Relaxed structures from a DFT study of a free-standing (201) film of 3 cation layers cut from antipolar orthorhombic (Pbca) ZrO2; indexed on a 10.1 × 5.3 × 5.1 Å cell, bare

They can include metastable forms, forms that only their symmetry keeps from distorting, and reference structures, such as a clean host or a free molecule. Many lattices were held, and may come from another functional. Learned potentials proposed many of the starting structures, and made any amorphous part.

A film (24 O and 12 Zr atoms), relaxed in r2SCAN+rVV10:
36
Lattice="5.2627 0 0 0 14.3113 0 0 0 19.4" pbc="T T F"
O 3.211 2.206 6.98
O 2.574 13.067 7.069
O 0.926 5.077 7.623
O 0.933 8.353 7.632
O 3.603 9.566 7.772
Zr 2.484 0.633 7.867
Zr 2.365 3.768 8.025
O 3.478 5.777 7.99
Zr 2.489 11.356 8.037
O 1.074 2.052 8.262
Zr 2.639 7.61 8.294
O 0.517 11.389 8.495
Zr 5.248 9.35 9.052
Zr 5.132 5.516 9.259
O 3.946 3.573 9.434
O 3.721 0.663 9.493
O 3.271 12.162 9.643
O 4.147 7.698 9.747
O 1.111 14.131 9.653
O 1.987 9.667 9.757
O 1.537 6.853 9.906
O 1.312 3.943 9.966
Zr 0.125 2 10.14
Zr 0.01 12.478 10.348
O 4.741 10.44 10.906
O 4.184 5.464 11.138
Zr 2.62 14.219 11.107
O 1.778 1.74 11.41
Zr 2.893 3.749 11.375
Zr 2.769 10.474 11.363
Zr 2.774 6.885 11.533
O 1.655 12.263 11.628
O 4.331 2.438 11.776
O 4.324 13.475 11.768
O 2.685 8.762 12.33
O 2.047 5.31 12.42

A film (24 O and 12 Zr atoms), relaxed in r2SCAN+rVV10:
36
Lattice="5.2627 0 0 0 14.3113 0 0 0 19" pbc="T T F"
O 2.637 5.247 6.996
O 2.637 12.403 6.997
O 4.012 2.138 7.323
O 4.012 9.294 7.323
O 1.468 1.672 7.66
O 1.469 8.828 7.66
Zr 2.836 7.147 7.83
Zr 2.836 14.303 7.83
Zr 2.655 3.474 7.881
Zr 2.655 10.63 7.881
O 4.766 6.822 8.366
O 4.766 13.978 8.367
Zr 5.188 1.868 9.02
Zr 5.188 9.024 9.019
O 2.024 6.231 9.381
O 2.024 13.387 9.381
O 1.259 3.631 9.528
O 3.998 3.892 9.472
O 1.259 10.786 9.528
O 3.998 11.047 9.473
O 3.232 1.291 9.619
O 3.233 8.447 9.619
Zr 0.069 5.654 9.98
Zr 0.069 12.81 9.981
O 0.491 0.7 10.634
O 0.491 7.855 10.633
Zr 2.602 4.049 11.119
Zr 2.602 11.204 11.119
Zr 2.42 0.376 11.17
Zr 2.42 7.531 11.17
O 3.789 5.85 11.34
O 3.788 13.006 11.34
O 1.245 5.385 11.678
O 1.244 12.54 11.678
O 2.62 2.276 12.004
O 2.62 9.431 12.003

A film (24 O and 12 Zr atoms), relaxed in r2SCAN+rVV10:
36
Lattice="5.2627 0 0 0 14.3113 0 0 0 19.4" pbc="T T F"
O 3.211 2.215 6.99
O 2.573 13.095 7.093
O 0.862 5.018 7.611
O 0.898 8.303 7.675
O 3.633 9.557 7.762
Zr 2.497 0.632 7.885
Zr 2.376 3.811 7.995
O 3.442 5.793 8.008
Zr 2.528 11.354 8.056
O 1.065 2.044 8.241
Zr 2.639 7.678 8.313
O 0.575 11.41 8.584
Zr 5.26 9.391 9.103
Zr 5.123 5.572 9.26
O 3.814 0.629 9.445
O 3.933 3.559 9.459
O 3.353 12.014 9.642
O 2.019 9.557 9.738
O 4.173 7.677 9.781
O 1.316 3.979 9.934
O 1.556 6.817 9.919
O 1.226 14.26 9.851
Zr 0.136 2.044 10.067
Zr 0.097 12.503 10.473
O 4.786 10.396 10.954
O 4.197 5.406 11.149
Zr 2.816 0.314 11.208
Zr 2.801 3.748 11.359
Zr 2.796 10.442 11.352
O 1.537 1.965 11.543
Zr 2.8 6.879 11.521
O 4.012 2.034 11.656
O 1.64 12.097 11.678
O 4.256 13.416 11.828
O 2.708 8.712 12.335
O 2.035 5.281 12.41
